Relaxed structures: Pm-3m BaMoO3(100) on Pnma IrSi(011)

7 cells of BaMoO3(100) on 3 of IrSi(011), with [021] along [11-1]; the film is strained by +4.2% and −1.5% in the plane and −0.7% along its normal. The learned potential PET-MAD placed the film on the substrate, for up to three pairs of terminations. DFT then relaxed up to 6 Å on each side of the interface, with the rest of the substrate held and the rest of the film rigid, and the same atoms of each slab alone.

The interface (21 Ba, 48 Ir, 21 Mo, 63 O and 48 Si atoms), relaxed in r2SCAN+rVV10:
201
Lattice="5.5291 7.0378 0 -11.0582 7.0378 0 0 0 35.84" pbc="T T F"
Si -4.554 4.537 6.894
Si 0.975 4.537 6.894
Si -9.27 8.051 6.89
Si -3.741 8.051 6.89
Si 1.788 8.051 6.89
Si -4.554 11.574 6.894
Ir -2.745 3.061 7.52
Ir -5.55 6.583 7.523
Ir -0.021 6.583 7.523
Ir -8.274 10.098 7.52
Ir -2.745 10.098 7.52
Ir -5.55 13.62 7.523
Ir 0.074 2.496 7.735
Ir -8.369 6.018 7.746
Ir -2.84 6.018 7.746
Ir 2.689 6.018 7.746
Ir -5.455 9.534 7.735
Ir 0.074 9.534 7.735
Si -6.577 4.549 8.399
Si -1.048 4.549 8.399
Si -7.247 8.07 8.394
Si -1.718 8.07 8.394
Si 3.811 8.07 8.394
Si -6.577 11.587 8.399
Si -3.796 2.49 9.541
Si 1.733 2.49 9.541
Si -4.504 6.008 9.546
Si 1.025 6.008 9.546
Si -3.796 9.528 9.541
Si -4.504 13.046 9.546
Ir 0.002 0.98 10.341
Ir -2.772 4.497 10.34
Ir 2.757 4.497 10.34
Ir -5.527 8.018 10.341
Ir 0.002 8.018 10.341
Ir -2.772 11.535 10.34
Ir -5.548 4.019 10.53
Ir -0.018 4.019 10.53
Ir -8.279 7.537 10.524
Ir -2.75 7.537 10.524
Ir 2.779 7.537 10.524
Ir -5.548 11.057 10.53
Si -1.775 2.514 11.35
Si -7.304 9.552 11.35
Si -1.775 9.552 11.35
Si -6.522 6.035 11.351
Si -0.993 6.035 11.351
Si 4.536 6.035 11.351
Si 1.746 3.948 12.408
Si -3.778 3.956 12.408
Si 1.008 7.442 12.398
Si -10.029 7.484 12.405
Si -4.527 7.483 12.422
Si -3.799 10.973 12.411
Ir -0.02 2.492 13.229
Ir -8.28 5.982 13.215
Ir 2.787 5.995 13.209
Ir -0.023 9.488 13.163
Ir -2.754 5.997 13.262
Ir -5.551 9.498 13.287
Ir -2.79 1.928 13.369
Ir -5.517 5.492 13.404
Ir -0.003 5.468 13.437
Ir -5.502 12.528 13.446
Ir -8.301 9.013 13.486
Ir -2.793 8.995 13.463
Si 4.535 7.53 14.128
Si -1.732 11.033 14.143
Si -1.816 3.946 14.207
Si -6.552 7.467 14.25
Si -1.008 7.508 14.187
Si -7.266 11.042 14.196
Si 1.087 1.865 15.318
Si 1.715 5.427 15.258
Si 0.997 8.972 15.286
Si -3.828 5.359 15.356
Si -4.575 8.845 15.409
Si -3.78 12.36 15.368
Ir -5.641 3.946 15.902
Ir 2.787 7.447 15.943
Ir -0.03 3.943 15.993
Ir -2.751 7.348 15.979
Ir -8.201 7.372 16.047
Ir -5.652 10.934 16.013
Ir -5.462 13.927 16.141
Ir -2.831 10.255 16.156
Ir -2.785 3.365 16.277
Ir 2.654 3.426 16.286
Ir 0.047 6.961 16.27
Ir -5.532 6.869 16.462
Si 3.807 5.486 16.834
Si -0.916 1.9 16.868
Si -7.336 5.229 17.025
Si -1.709 5.4 17.013
Si -6.626 8.959 17.057
Si -1 8.999 17.055
Mo 1.789 8.126 18.219
Mo 1.01 4.518 18.298
Mo -3.828 6.597 18.392
O -3.911 2.818 18.573
O -2.194 5.55 18.642
O -7.659 4.997 18.744
O -1.019 9.252 18.72
Mo -7.306 7.082 18.793
O -6.75 9.094 18.782
Mo -6.52 11.226 18.793
Mo -2.889 10.122 18.884
Mo -0.034 0.814 18.965
O 1.098 6.507 18.973
O -9.2 7.534 19.035
O 3.494 8.069 18.999
O -3.433 8.264 18.974
O -4.6 10.733 18.965
O 0.28 3.054 19.075
O -5.969 13.012 19.245
O 2.66 4.384 19.292
O -5.457 6.5 19.352
Ba -1.937 3.419 20.619
Ba -5.62 4.191 20.648
Ba -1.008 7.32 20.689
O -0.181 1.011 21.018
Ba 2.912 6.407 21.011
O -7.376 7.053 21.01
Ba -5.044 8.538 21.04
Ba -8.867 9.483 20.981
O -2.583 10.048 20.958
O -6.485 10.963 21.035
Ba -4.093 12.527 20.998
O 0.406 4.955 21.133
O -3.34 5.867 21.078
O 1.311 8.852 21.099
Mo -3.399 5.944 22.947
Mo -0.23 0.949 22.982
O -2.21 1.431 22.99
O 0.154 2.937 23.027
O -3.8 3.917 22.963
O 2.527 4.443 22.986
O -7.699 4.948 22.988
Mo 0.51 4.932 22.974
O -1.443 5.445 23.046
O -5.36 6.454 22.97
Mo -7.324 6.947 22.97
O 0.933 6.94 23.033
O -9.307 7.465 23.009
O -2.99 7.96 22.953
Mo 1.339 8.947 22.968
O -6.935 8.986 23.022
O -0.621 9.46 22.973
Mo -2.564 9.982 22.965
O -4.552 10.5 23.001
Mo -6.529 11 22.987
O -6.142 13.003 22.984
Ba -1.813 3.436 24.943
Ba -5.762 4.441 24.943
Ba 2.927 6.452 24.943
Ba -1.023 7.457 24.943
Ba -4.972 8.463 24.943
Ba -8.922 9.468 24.943
Ba -4.182 12.484 24.943
O -0.23 0.924 24.959
O 0.56 4.946 24.959
O -3.389 5.952 24.959
O -7.338 6.957 24.959
O 1.35 8.968 24.959
O -2.599 9.973 24.959
O -6.549 10.979 24.959
Mo -0.231 0.922 26.977
O -2.203 1.426 26.988
O 0.165 2.932 26.992
O -3.784 3.937 26.992
O 2.536 4.442 26.988
O -7.734 4.942 26.992
Mo 0.559 4.944 26.977
O -1.413 5.447 26.988
Mo -3.39 5.949 26.977
O -5.363 6.453 26.988
Mo -7.34 6.954 26.977
O 0.955 6.953 26.992
O -9.312 7.458 26.988
O -2.994 7.958 26.992
O -6.944 8.964 26.992
Mo 1.349 8.965 26.977
O -0.624 9.469 26.988
Mo -2.6 9.971 26.977
O -4.573 10.475 26.988
Mo -6.55 10.976 26.977
O -6.154 12.986 26.992
Ba -1.81 3.436 28.856
Ba -5.76 4.442 28.856
Ba 2.929 6.452 28.856
Ba -1.021 7.458 28.856
Ba -4.97 8.463 28.856
Ba -8.919 9.469 28.856
Ba -4.18 12.485 28.856
O -0.228 0.92 28.962
O 0.561 4.942 28.962
O -3.388 5.948 28.962
O -7.337 6.953 28.962
O 1.351 8.964 28.962
O -2.598 9.969 28.962
O -6.547 10.975 28.962

The strained slab of Pm-3m BaMoO3(100) alone (21 Ba, 21 Mo and 63 O atoms), relaxed in r2SCAN+rVV10:
105
Lattice="5.5291 7.0378 0 -11.0582 7.0378 0 0 0 23.04" pbc="T T F"
Mo -0.332 0.953 6.624
O 0.063 2.964 6.556
O -3.886 3.969 6.556
O 2.432 4.472 6.556
Mo 0.458 4.974 6.624
O -1.517 5.478 6.556
Mo -3.491 5.979 6.624
O -5.466 6.483 6.556
Mo -7.441 6.985 6.624
O 0.853 6.986 6.556
O -9.416 7.488 6.556
O -3.096 7.991 6.556
O 3.223 8.493 6.556
O -7.046 8.997 6.556
Mo 1.248 8.995 6.624
O -0.727 9.499 6.556
Mo -2.702 10.001 6.624
O -4.676 10.504 6.556
Mo -6.651 11.006 6.624
O -2.307 12.013 6.556
O -6.256 13.018 6.556
Ba -1.913 3.467 8.451
Ba -5.862 4.472 8.452
Ba 2.827 6.483 8.451
Ba -1.123 7.489 8.452
Ba -5.072 8.494 8.452
Ba -9.021 9.5 8.452
Ba -4.282 12.516 8.452
O -0.331 0.953 8.552
O 0.458 4.975 8.552
O -3.491 5.98 8.552
O -7.44 6.986 8.552
O 1.248 8.996 8.552
O -2.701 10.002 8.552
O -6.65 11.007 8.552
Mo -0.332 0.953 10.544
O 0.063 2.964 10.535
O -3.886 3.969 10.536
O 2.433 4.472 10.534
Mo 0.458 4.975 10.544
O -1.516 5.477 10.534
Mo -3.491 5.98 10.544
O -5.466 6.483 10.534
Mo -7.44 6.986 10.544
O 0.853 6.986 10.536
O -9.415 7.488 10.534
O -3.096 7.991 10.536
O 3.223 8.493 10.534
O -7.045 8.996 10.536
Mo 1.248 8.996 10.544
O -0.726 9.499 10.534
Mo -2.701 10.002 10.544
O -4.676 10.504 10.534
Mo -6.651 11.007 10.544
O -2.306 12.013 10.536
O -6.255 13.018 10.536
O -0.33 0.954 12.51
Ba -1.913 3.465 12.493
Ba -5.863 4.471 12.493
O 0.46 4.976 12.51
O -3.49 5.981 12.51
Ba 2.826 6.481 12.493
O -7.439 6.986 12.51
Ba -1.124 7.487 12.493
Ba -5.073 8.492 12.493
O 1.25 8.997 12.51
Ba -9.022 9.498 12.493
O -2.7 10.003 12.51
O -6.649 11.008 12.51
Ba -4.283 12.514 12.493
Mo -0.331 0.952 14.527
O 0.064 2.961 14.543
O -3.885 3.966 14.543
O 2.435 4.472 14.539
Mo 0.459 4.973 14.527
O -1.514 5.477 14.539
Mo -3.491 5.979 14.527
O -5.463 6.482 14.539
Mo -7.44 6.984 14.527
O 0.854 6.983 14.543
O -9.413 7.488 14.539
O -3.095 7.988 14.543
O 3.225 8.493 14.539
O -7.044 8.993 14.543
Mo 1.248 8.995 14.527
O -0.724 9.499 14.539
Mo -2.701 10 14.527
O -4.673 10.504 14.539
Mo -6.65 11.006 14.527
O -2.305 12.01 14.543
O -6.254 13.015 14.543
Ba -1.911 3.466 16.407
Ba -5.86 4.471 16.407
Ba 2.828 6.482 16.407
Ba -1.121 7.487 16.407
Ba -5.07 8.493 16.407
Ba -9.02 9.498 16.407
Ba -4.281 12.514 16.407
O -0.329 0.95 16.513
O 0.461 4.972 16.513
O -3.489 5.977 16.513
O -7.438 6.982 16.513
O 1.251 8.993 16.513
O -2.699 9.999 16.513
O -6.648 11.004 16.513

The interface (21 Ba, 48 Ir, 21 Mo, 63 O and 48 Si atoms), relaxed in r2SCAN+rVV10:
201
Lattice="5.5291 7.0378 0 -11.0582 7.0378 0 0 0 36" pbc="T T F"
Si -4.554 4.537 6.58
Si 0.975 4.537 6.58
Si -9.27 8.051 6.576
Si -3.741 8.051 6.576
Si 1.788 8.051 6.576
Si -4.554 11.574 6.58
Ir -2.745 3.061 7.206
Ir -5.55 6.583 7.209
Ir -0.021 6.583 7.209
Ir -8.274 10.098 7.206
Ir -2.745 10.098 7.206
Ir -5.55 13.62 7.209
Ir 0.074 2.496 7.422
Ir -8.369 6.018 7.432
Ir -2.84 6.018 7.432
Ir 2.689 6.018 7.432
Ir -5.455 9.534 7.422
Ir 0.074 9.534 7.422
Si -6.577 4.549 8.086
Si -1.048 4.549 8.086
Si -7.247 8.07 8.08
Si -1.718 8.07 8.08
Si 3.811 8.07 8.08
Si -6.577 11.587 8.086
Si -3.796 2.49 9.227
Si 1.733 2.49 9.227
Si -4.504 6.008 9.232
Si 1.025 6.008 9.232
Si -3.796 9.528 9.227
Si -4.504 13.046 9.232
Ir 0.002 0.98 10.027
Ir -2.772 4.497 10.026
Ir 2.757 4.497 10.026
Ir -5.527 8.018 10.027
Ir 0.002 8.018 10.027
Ir -2.772 11.535 10.026
Ir -5.548 4.019 10.216
Ir -0.018 4.019 10.216
Ir -8.279 7.537 10.21
Ir -2.75 7.537 10.21
Ir 2.779 7.537 10.21
Ir -5.548 11.057 10.216
Si -1.775 2.514 11.036
Si -6.522 6.035 11.037
Si -0.993 6.035 11.037
Si 4.536 6.035 11.037
Si -7.304 9.552 11.036
Si -1.775 9.552 11.036
Si -3.779 3.997 12.107
Si 1.76 3.995 12.12
Si -10.055 7.522 12.119
Si -4.524 7.515 12.108
Si 1.019 7.512 12.109
Si -3.786 11.04 12.11
Ir -0.009 2.524 12.936
Ir -8.285 6.045 12.916
Ir -2.753 6.048 12.901
Ir 2.785 6.03 12.916
Ir -5.546 9.545 12.893
Ir -0.012 9.558 12.904
Ir -2.774 2.009 13.129
Ir -5.519 5.528 13.131
Ir 0.015 5.537 13.133
Ir -8.303 9.053 13.142
Ir -2.781 9.062 13.13
Ir -5.52 12.557 13.145
Si -1.757 4.047 13.879
Si -6.555 7.557 13.899
Si -1.021 7.564 13.88
Si 4.518 7.551 13.917
Si -7.264 11.062 13.95
Si -1.747 11.082 13.881
Si -3.835 5.535 15.038
Si 1.05 9.05 15.037
Si -4.513 9.064 15.042
Si 1.084 2.021 15.067
Si 1.73 5.544 15.051
Si -3.846 12.581 15.064
Ir -0.05 4.065 15.733
Ir -2.727 7.573 15.728
Ir -5.585 4.031 15.755
Ir -8.241 7.563 15.792
Ir 2.812 7.601 15.787
Ir -2.816 3.543 15.946
Ir 0.037 7.03 15.94
Ir -2.815 10.543 15.93
Ir -5.588 11.099 15.853
Ir 2.727 3.541 16.029
Ir -5.505 7.023 15.96
Ir -11.028 7.061 16.007
Si -1.01 2.079 16.451
Si -7.297 5.517 16.483
Si -1.77 5.567 16.481
Si 3.742 5.596 16.545
Si -1.013 9.049 16.498
Si -6.51 9.058 16.548
Ba -3.804 6.083 19.134
Ba 1.266 8.902 19.053
Ba 0.404 4.868 19.163
Ba -2.894 10.084 19.268
Ba -0.416 0.845 19.431
Ba -7.655 7.109 19.395
Ba -6.756 11 19.425
O -2.014 3.424 19.522
O -6.051 4.55 19.536
O 2.675 6.471 19.53
O -1.276 7.531 19.513
O -5.208 8.529 19.539
O 1.875 2.47 19.556
O -4.404 12.535 19.567
Mo 1.883 2.497 21.447
Mo -2.066 3.496 21.378
O -4.03 3.987 21.398
Mo -5.997 4.475 21.393
O -1.661 5.492 21.398
O -5.608 6.506 21.443
Mo 2.662 6.493 21.423
O 0.7 7.003 21.418
Mo -1.26 7.501 21.356
O -3.236 8.001 21.428
Mo -5.204 8.506 21.434
O 3.073 8.501 21.43
O -0.873 9.52 21.418
O -0.086 2.986 21.456
O 2.279 4.488 21.457
O 4.655 5.985 21.459
O -9.56 7.505 21.473
O -7.19 9.022 21.459
O -4.811 10.515 21.464
O -2.447 12.022 21.469
Mo -4.412 12.515 21.453
Ba -0.492 0.98 23.429
O -2.068 3.493 23.431
O -5.992 4.478 23.436
Ba 0.291 5.006 23.41
Ba -3.625 5.991 23.398
O 2.67 6.502 23.445
Ba -7.575 6.995 23.432
O -1.264 7.499 23.428
O -5.207 8.504 23.449
Ba 1.098 9.015 23.393
Ba -2.824 9.999 23.418
Ba -6.797 11.025 23.443
O 1.889 2.484 23.455
O -4.424 12.526 23.457
Mo 1.892 2.478 25.411
O -0.082 2.982 25.416
Mo -2.057 3.483 25.411
O -4.031 3.987 25.416
Mo -6.007 4.489 25.411
O 2.29 4.487 25.418
O -1.659 5.493 25.418
O 4.658 5.998 25.416
O -5.609 6.498 25.418
Mo 2.682 6.5 25.411
O 0.708 7.003 25.416
O -9.558 7.503 25.418
Mo -1.267 7.505 25.411
O -3.241 8.009 25.416
Mo -5.217 8.51 25.411
O 3.08 8.509 25.418
O -7.19 9.014 25.416
O -0.869 9.514 25.418
O -4.819 10.52 25.418
O -2.451 12.03 25.416
Mo -4.427 12.532 25.411
O 1.895 2.473 27.414
O -2.054 3.478 27.414
O -6.004 4.484 27.414
O 2.685 6.494 27.414
O -1.264 7.5 27.414
O -5.214 8.505 27.414
O -4.424 12.527 27.414
Ba -0.48 0.974 27.496
Ba 0.31 4.995 27.496
Ba -3.64 6.001 27.496
Ba -7.589 7.006 27.496
Ba 1.099 9.017 27.496
Ba -2.85 10.022 27.496
Ba -6.799 11.028 27.496
Mo 1.893 2.491 29.331
Mo -2.057 3.497 29.331
Mo -6.006 4.502 29.331
Mo 2.683 6.513 29.331
Mo -1.267 7.518 29.331
Mo -5.216 8.524 29.331
Mo -4.426 12.545 29.331
O -0.082 2.983 29.417
O -4.031 3.989 29.417
O 2.287 4.479 29.414
O -1.663 5.485 29.414
O 4.657 6 29.417
O -5.612 6.49 29.414
O 0.708 7.005 29.417
O -9.562 7.496 29.414
O -3.242 8.01 29.417
O 3.076 8.501 29.414
O -7.191 9.016 29.417
O -0.873 9.506 29.414
O -4.822 10.512 29.414
O -2.452 12.032 29.417

The strained slab of Pm-3m BaMoO3(100) alone (21 Ba, 21 Mo and 63 O atoms), relaxed in r2SCAN+rVV10:
105
Lattice="5.5291 7.0378 0 -11.0582 7.0378 0 0 0 23.04" pbc="T T F"
O 1.892 2.485 6.518
O -2.056 3.49 6.518
O -6.006 4.495 6.518
O 2.683 6.506 6.518
O -1.268 7.514 6.518
O -5.216 8.516 6.518
O -4.428 12.541 6.518
Ba -0.48 0.979 6.639
Ba 0.31 5 6.639
Ba -3.64 6.008 6.639
Ba -7.589 7.012 6.639
Ba 1.099 9.023 6.639
Ba -2.848 10.026 6.639
Ba -6.799 11.034 6.639
Mo 1.891 2.486 8.514
O -0.084 2.989 8.515
Mo -2.058 3.492 8.513
O -4.033 3.994 8.515
Mo -6.008 4.497 8.513
O 2.286 4.497 8.511
O -1.663 5.503 8.511
O 4.655 6.005 8.516
O -5.613 6.508 8.511
Mo 2.681 6.508 8.513
O 0.706 7.011 8.515
O -9.562 7.514 8.512
Mo -1.268 7.513 8.514
O -3.243 8.016 8.516
Mo -5.218 8.519 8.513
O 3.076 8.519 8.511
O -7.192 9.021 8.515
O -0.873 9.524 8.512
O -4.823 10.53 8.511
O -2.453 12.037 8.515
Mo -4.428 12.541 8.513
O 1.891 2.487 10.542
O -2.059 3.492 10.542
O -6.008 4.497 10.542
O 2.68 6.508 10.542
O -1.269 7.513 10.542
O -5.219 8.519 10.542
O -4.428 12.54 10.542
Ba -0.479 0.979 10.555
Ba 0.311 5.001 10.555
Ba -3.638 6.006 10.555
Ba -7.588 7.011 10.555
Ba 1.1 9.023 10.555
Ba -2.849 10.028 10.555
Ba -6.798 11.033 10.555
Mo 1.89 2.488 12.504
O -0.084 2.991 12.51
Mo -2.059 3.493 12.504
O -4.033 3.997 12.51
Mo -6.009 4.498 12.504
O 2.288 4.497 12.511
O -1.661 5.502 12.511
O 4.656 6.008 12.51
O -5.611 6.508 12.511
Mo 2.68 6.509 12.504
O 0.706 7.013 12.51
O -9.56 7.513 12.511
Mo -1.269 7.515 12.504
O -3.243 8.019 12.51
Mo -5.219 8.52 12.504
O 3.078 8.519 12.511
O -7.192 9.024 12.51
O -0.871 9.524 12.511
O -4.821 10.529 12.511
O -2.453 12.04 12.51
Mo -4.429 12.542 12.504
O 1.893 2.483 14.508
O -2.056 3.488 14.508
O -6.006 4.493 14.508
O 2.683 6.504 14.508
O -1.266 7.51 14.508
O -5.216 8.515 14.508
O -4.426 12.537 14.508
Ba -0.482 0.984 14.59
Ba 0.308 5.005 14.59
Ba -3.642 6.011 14.59
Ba -7.591 7.016 14.59
Ba 1.097 9.027 14.59
Ba -2.852 10.032 14.59
Ba -6.801 11.038 14.59
Mo 1.891 2.501 16.424
Mo -2.059 3.506 16.424
Mo -6.008 4.512 16.424
Mo 2.68 6.523 16.424
Mo -1.269 7.528 16.424
Mo -5.218 8.534 16.424
Mo -4.428 12.555 16.424
O -0.084 2.993 16.511
O -4.033 3.998 16.511
O 2.285 4.489 16.508
O -1.665 5.495 16.508
O 4.655 6.009 16.511
O -5.614 6.5 16.508
O 0.706 7.015 16.511
O -9.563 7.505 16.508
O -3.244 8.02 16.511
O 3.074 8.511 16.508
O -7.193 9.025 16.511
O -0.875 9.516 16.508
O -4.824 10.521 16.508
O -2.454 12.042 16.511
